Relaxed crystal structures

Be3PoTe2 (P3m1), relaxed in r2SCAN+rVV10:
{"group": "P3m1", "cell": {"a": 4.04, "c": 9.897}, "sites": [["Po", "1a", 0, 0, 0], ["Be", "1a", 0, 0, 0.2563], ["Te", "1b", "1/3", "2/3", 0.3358], ["Be", "1b", "1/3", "2/3", 0.5833], ["Te", "1c", "2/3", "1/3", 0.6638], ["Be", "1c", "2/3", "1/3", 0.9099]]}

Be4PoTe3 (R3m), relaxed in r2SCAN+rVV10:
{"group": "R3m", "cell": {"a": 4.025, "c": 39.45}, "sites": [["Po", "3a", 0, 0, 0], ["Te", "3a", 0, 0, 0.249], ["Te", "3a", 0, 0, 0.5], ["Te", "3a", 0, 0, 0.7509], ["Be", "3a", 0, 0, 0.0643], ["Be", "3a", 0, 0, 0.3107], ["Be", "3a", 0, 0, 0.562], ["Be", "3a", 0, 0, 0.813]]}

Be3PoTe2 (Imm2), relaxed in r2SCAN+rVV10:
{"group": "Imm2", "cell": {"a": 4.039, "b": 12.117, "c": 5.714}, "sites": [["Po", "2a", 0, 0, 0], ["Te", "4d", 0, 0.3325, 0.9995], ["Be", "2b", 0, 0.5, 0.2378], ["Be", "4d", 0, 0.171, 0.2554]]}

Be3PoTe2 (Cmc21), relaxed in r2SCAN+rVV10:
{"group": "Cmc2_1", "cell": {"a": 12.072, "b": 6.969, "c": 6.648}, "sites": [["Po", "4a", 0, 0.3311, 0.375], ["Te", "8b", 0.3322, 0.3346, 0.3758], ["Be", "4a", 0, 0.3243, 0.9945], ["Be", "8b", 0.3289, 0.3376, 0.0061]]}
